Relaxed structures: amorphous C at 2.554 g/cm³

A learned potential made each cell by melting and quenching, and DFT then relaxed it at 0 K.

A cell of the glass, at a fixed density (C100), relaxed in r2SCAN+rVV10:
100
Lattice="9.2088 0 0 0 9.2088 0 0 0 9.2088" pbc="T T T"
C 4.538 0.097 0.152
C 1.122 8.09 0.236
C 8.081 7.99 0.258
C 3.466 2.542 0.421
C 5.796 3.508 0.431
C 6.05 6.684 0.36
C 4.207 5.301 0.456
C 1.149 3.172 0.694
C 2.354 8.306 0.728
C 2.925 4.952 0.829
C 6.775 7.731 0.827
C 4.853 2.621 0.895
C 7.324 3.423 0.904
C 4.923 6.28 1.114
C 9.198 8.055 1.054
C 2.244 2.297 1.208
C 8.453 4.76 1.266
C 4.868 0.232 1.581
C 0.401 3.882 1.925
C 5.215 1.683 2.01
C 2.47 8.413 2.149
C 6.196 8.513 2.077
C 2.577 5.21 2.178
C 6.659 1.618 2.397
C 1.912 1.703 2.39
C 7.37 2.892 2.402
C 4.611 6.599 2.403
C 8.059 5.737 2.492
C 0.081 8.105 2.528
C 3.653 9.164 2.526
C 7.193 0.399 2.557
C 0.453 1.511 2.841
C 1.42 4.668 2.769
C 8.647 0.236 2.935
C 8.894 2.837 2.879
C 3.535 5.919 2.97
C 8.586 6.927 3.142
C 1.473 8.316 3.067
C 3.054 1.236 3.213
C 4.317 2.013 3.2
C 5.384 7.636 3.181
C 6.703 3.888 3.356
C 7.205 5.169 3.445
C 4.316 8.57 3.623
C 0.199 0.83 4.16
C 1.236 4.848 4.173
C 4.738 2.596 4.329
C 8.901 3.054 4.429
C 5.865 3.481 4.408
C 3.416 5.961 4.362
C 8.249 7.006 4.53
C 5.774 7.059 4.531
C 1.406 9.095 4.477
C 2.695 0.766 4.684
C 7.009 6.071 4.663
C 3.912 9.053 4.793
C 0.148 4.307 4.909
C 2.272 5.437 4.979
C 4.5 6.417 5.112
C 8.88 1.864 5.181
C 4.018 2.65 5.599
C 8.841 7.743 5.641
C 5.931 8.139 5.6
C 5.836 4.083 5.671
C 1.005 8.307 5.724
C 4.826 8.937 5.839
C 2.798 1.973 5.893
C 6.715 5.246 5.993
C 9.158 4.752 6.252
C 4.736 3.527 6.417
C 2.299 5.254 6.382
C 4.551 6.164 6.468
C 8.812 1.811 6.722
C 6.613 7.549 6.713
C 7.904 4.948 6.825
C 8 7.748 6.85
C 1.059 5.044 7.046
C 3.574 5.338 7.011
C 5.94 6.248 7.013
C 1.68 8.37 7.007
C 4.324 0.075 7.101
C 2.136 2.344 7.134
C 0.732 2.123 7.529
C 3.058 8.78 7.563
C 7.565 1.868 7.736
C 4.153 4.098 7.678
C 6.433 1.159 7.891
C 5.244 0.489 8.148
C 8.606 7.917 8.073
C 0.792 8.072 8.089
C 7.715 5.26 8.158
C 2.974 3.256 8.3
C 6.256 5.697 8.406
C 0.88 5.02 8.456
C 5.164 4.583 8.75
C 0.24 2.538 8.888
C 8.091 2.593 8.996
C 3.307 8.726 8.995
C 1.982 4.221 9.128
C 8.821 5.175 9.052

A cell of the glass, at a fixed density (C100), relaxed in r2SCAN+rVV10:
100
Lattice="9.2088 0 0 0 9.2088 0 0 0 9.2088" pbc="T T T"
C 5.705 0.562 0.106
C 2.894 3.728 0.074
C 3.024 7.047 0.116
C 6.067 7.365 0.13
C 8.915 4.878 0.172
C 6.151 1.888 0.336
C 8.017 5.864 0.821
C 6.259 8.695 0.796
C 3.172 0.026 0.885
C 8.926 3.549 0.891
C 3.303 1.441 0.975
C 5.225 6.453 1.03
C 2.246 4.092 1.397
C 6.947 4.797 1.418
C 3.854 6.967 1.389
C 6.861 2.215 1.515
C 7.505 3.545 1.47
C 5.55 5.242 1.597
C 8.844 6.837 1.73
C 7.235 8.95 1.675
C 0.859 3.574 1.816
C 3.783 8.408 1.839
C 2.045 5.556 1.934
C 8.373 8.146 2.008
C 7.359 1.11 2.202
C 1.019 6.515 2.159
C 3.644 1.951 2.263
C 3.307 3.486 2.46
C 3.381 5.964 2.491
C 4.352 4.734 2.581
C 9.074 9.104 2.813
C 8.395 1.049 3.141
C 0.916 3.55 3.145
C 4.233 8.853 3.076
C 1.423 7.466 3.19
C 3.993 1.028 3.342
C 0.956 8.725 3.453
C 2.309 3.36 3.577
C 3.463 6.602 3.941
C 4.623 7.65 3.904
C 4.798 4.741 4.112
C 5.878 7.058 4.103
C 5.998 5.631 4.184
C 2.193 7.188 4.294
C 1.847 2.388 4.383
C 0.405 2.858 4.359
C 7.121 4.836 4.426
C 8.615 1.733 4.457
C 7.053 7.716 4.62
C 6.645 3.426 4.686
C 5.28 3.474 4.666
C 1.319 0.061 4.767
C 3.81 1.318 4.809
C 3.75 5.491 4.831
C 8.326 5.541 4.763
C 8.228 6.917 4.874
C 7.215 2.095 4.96
C 2.283 1.234 5.133
C 6.426 0.996 5.303
C 7.144 8.934 5.28
C 4.429 2.551 5.418
C 1.642 7.941 5.438
C 0.152 0.766 5.476
C 0.396 3.602 5.61
C 0.017 4.925 5.705
C 4.984 1.173 5.776
C 9.119 7.604 5.835
C 3.267 5.446 6.094
C 8.433 8.945 6.065
C 1.216 1.465 6.43
C 0.814 2.856 6.675
C 3.792 3.055 6.665
C 2.328 7.823 6.717
C 5.886 6.016 6.834
C 5.385 7.214 6.857
C 3.412 4.319 6.959
C 0.09 5.519 6.974
C 2.825 6.557 6.966
C 8.974 6.84 7.068
C 4.621 1.005 7.219
C 6.308 4.91 7.231
C 8.099 8.829 7.58
C 1.451 0.753 7.709
C 3.865 2.094 7.714
C 6.42 3.742 7.778
C 2.11 8.735 7.8
C 0.508 3.346 7.941
C 8.144 7.423 8.022
C 5.434 7.937 7.982
C 5.173 0.096 8.11
C 0.156 4.711 8.118
C 3.114 4.692 8.302
C 2.941 6.091 8.316
C 8.65 0.431 8.439
C 6.217 2.775 8.512
C 0.452 1.203 8.774
C 3.288 2.387 9.035
C 0.187 2.593 9.023
C 7.403 6.802 9.027
C 2.685 8.365 9.047

A cell of the glass, at a fixed density (C100), relaxed in r2SCAN+rVV10:
100
Lattice="9.2088 0 0 0 9.2088 0 0 0 9.2088" pbc="T T T"
C 2.26 4.255 0.039
C 1.298 3.173 0.051
C 1.605 5.503 0.076
C 5.119 0.288 0.294
C 1.104 8.762 0.301
C 5.524 8.168 0.414
C 3.078 1.619 0.465
C 1.634 1.893 0.477
C 0.683 0.803 0.804
C 3.851 0.506 0.858
C 3.142 7.376 0.855
C 0.84 7.609 1.124
C 1.921 6.541 1.152
C 4.557 7.435 1.371
C 8.713 0.794 1.628
C 3.544 8.568 1.736
C 8.939 7.504 1.953
C 8.148 8.729 2.04
C 7.971 1.94 2.084
C 5.065 6.308 2.206
C 8.345 3.319 2.318
C 6.584 1.868 2.399
C 7.197 4.117 2.402
C 4.39 5.089 2.402
C 6.041 3.213 2.489
C 8.687 6.095 2.484
C 4.768 3.686 2.625
C 3.029 4.776 2.589
C 7.376 5.491 2.614
C 1.96 5.831 2.615
C 0.571 5.228 2.701
C 6.889 8.762 2.686
C 6.03 0.629 2.752
C 3.301 3.332 2.817
C 0.352 3.82 2.822
C 6.337 6.419 2.81
C 2.404 2.266 3.175
C 3.443 9.014 3.217
C 2.355 0.822 3.524
C 1.076 2.731 3.467
C 6.655 7.612 3.541
C 4.81 0.474 3.6
C 2.312 6.777 3.889
C 3.124 7.856 4.157
C 1.155 0.529 4.306
C 0.417 1.777 4.284
C 7.166 7.778 4.838
C 5.062 0.893 4.862
C 1.574 6.324 5.107
C 6.525 0.949 5.208
C 0.621 8.696 5.24
C 7.232 2.125 5.314
C 7.399 9.112 5.3
C 8.712 2.24 5.417
C 6.709 3.342 5.371
C 5.436 3.885 5.412
C 7.757 4.324 5.545
C 5.632 5.279 5.494
C 4.066 3.603 5.614
C 7.034 5.541 5.593
C 0.737 7.301 5.647
C 3.434 8.073 5.607
C 9 3.695 5.664
C 3.393 4.86 5.661
C 1.97 5.015 5.652
C 4.367 5.861 5.714
C 7.63 6.765 5.687
C 3.943 1.177 5.832
C 1.206 3.87 5.922
C 3.377 2.479 5.981
C 8.707 0.042 6.112
C 3.217 0.134 6.298
C 1.965 2.614 6.31
C 3.975 7.09 6.356
C 9.046 1.417 6.707
C 8.79 6.984 6.698
C 1.338 1.516 6.895
C 2.11 0.321 7.227
C 8.357 8.303 7.181
C 8.094 1.808 7.826
C 8.689 5.942 7.838
C 3.947 7.026 7.796
C 7.351 5.484 8.11
C 7.373 8.669 8.07
C 7.144 0.889 8.234
C 8.161 3.175 8.311
C 7.074 4.106 8.266
C 4.945 6.02 8.295
C 6.305 6.394 8.293
C 1.996 8.641 8.334
C 5.764 3.756 8.472
C 4.693 4.686 8.552
C 3.036 7.674 8.596
C 0.349 5.24 8.667
C 6.489 7.746 8.714
C 5.892 1.243 8.823
C 5.271 2.464 8.775
C 0.093 3.768 8.797
C 3.551 3.944 8.944
C 3.911 2.595 9.103
